Relaxed surfaces of Rh4As2GaGe (Pm)

Miller indices refer to the conventional cell with roughly a = 5.7 Å, b = 3.3 Å, c = 6.3 Å, beta = 90.3°. A slab's termination, or an adsorbate's site, needn't be the most stable one. Unless it was free, the lattice is the bulk crystal's, which may come from another functional.

A (011) slab with CO added as an adsorbate (As6CGa3Ge3ORh12), relaxed in RPBE with the first 14 atoms held:
26
Lattice="5.7026 0 0 0.0177 7.2929 0 0 0 22.4723" pbc="T T F"
Ga 1.098 0.603 6.195
Ge 1.792 4.24 6.176
Rh 5.668 2.747 6.843
Rh 2.931 6.337 6.887
Rh 2.836 2.18 7.055
Rh 0.079 5.762 7.079
As 4.621 0.627 7.82
As 3.995 4.248 7.861
Ga 1.133 2.385 8.994
Ge 1.737 6.044 8.987
Rh 5.662 4.514 9.822
Rh 2.889 0.794 9.862
Rh 5.676 0.281 10.142
Rh 2.888 3.95 10.13
As 4.649 2.403 10.915
As 3.991 6.027 10.909
Ge 1.771 0.395 12.1
Ga 1.096 4.015 12.072
Rh 5.653 6.173 12.771
Rh 2.91 5.56 12.977
Rh 5.629 1.872 13.06
Rh 2.851 2.496 13.08
As 4.011 0.247 14.033
As 4.768 4.118 13.967
C 2.094 2.534 14.78
O 1.78 2.573 15.899

A (011) slab with CO added as an adsorbate (As6CGa3Ge3ORh12), relaxed in RPBE with the first 14 atoms held:
26
Lattice="5.7026 0 0 0.0177 7.2929 0 0 0 22.4723" pbc="T T F"
As 3.904 0.43 5.97
As 4.677 4.072 6.017
Rh 0.015 1.898 6.908
Rh 2.862 5.587 6.91
Rh 5.59 6.202 7.133
Rh 3.01 2.517 7.15
Ge 1.764 0.41 7.831
Ga 1.108 4.035 7.847
As 4.681 2.421 9.007
As 3.936 6.03 8.987
Rh 5.676 0.281 9.83
Rh 2.888 3.95 9.842
Rh 2.889 0.794 10.11
Rh 5.662 4.514 10.15
Ge 1.715 6.043 10.925
Ga 1.136 2.389 11.031
As 4.644 0.703 12.11
As 4.028 4.306 12.086
Rh 2.852 2.252 12.9
Rh 0.098 5.837 12.874
Rh 2.95 6.415 13.005
Rh 5.638 2.815 13.454
Ga 1.146 0.652 13.791
Ge 1.847 4.331 13.773
C 4.997 2.906 15.246
O 4.65 2.913 16.354

A (011) slab with CO added as an adsorbate (As6CGa3Ge3ORh12), relaxed in RPBE with the first 14 atoms held:
26
Lattice="5.7026 0 0 0.0177 7.2929 0 0 0 22.4723" pbc="T T F"
As 3.904 0.43 5.97
As 4.677 4.072 6.017
Rh 0.015 1.898 6.908
Rh 2.862 5.587 6.91
Rh 5.59 6.202 7.133
Rh 3.01 2.517 7.15
Ge 1.764 0.41 7.831
Ga 1.108 4.035 7.847
As 4.681 2.421 9.007
As 3.936 6.03 8.987
Rh 5.676 0.281 9.83
Rh 2.888 3.95 9.842
Rh 2.889 0.794 10.11
Rh 5.662 4.514 10.15
Ga 1.149 2.384 11.002
Ge 1.689 6.046 10.952
As 4.611 0.629 12.091
As 3.962 4.302 12.077
Rh 0.032 5.807 12.896
Rh 2.892 6.371 13.053
Rh 2.888 2.243 13.16
Rh 5.606 2.78 13.309
Ga 1.077 0.615 13.815
Ge 1.717 4.333 13.842
C 4.165 2.371 14.755
O 4.168 2.291 15.93
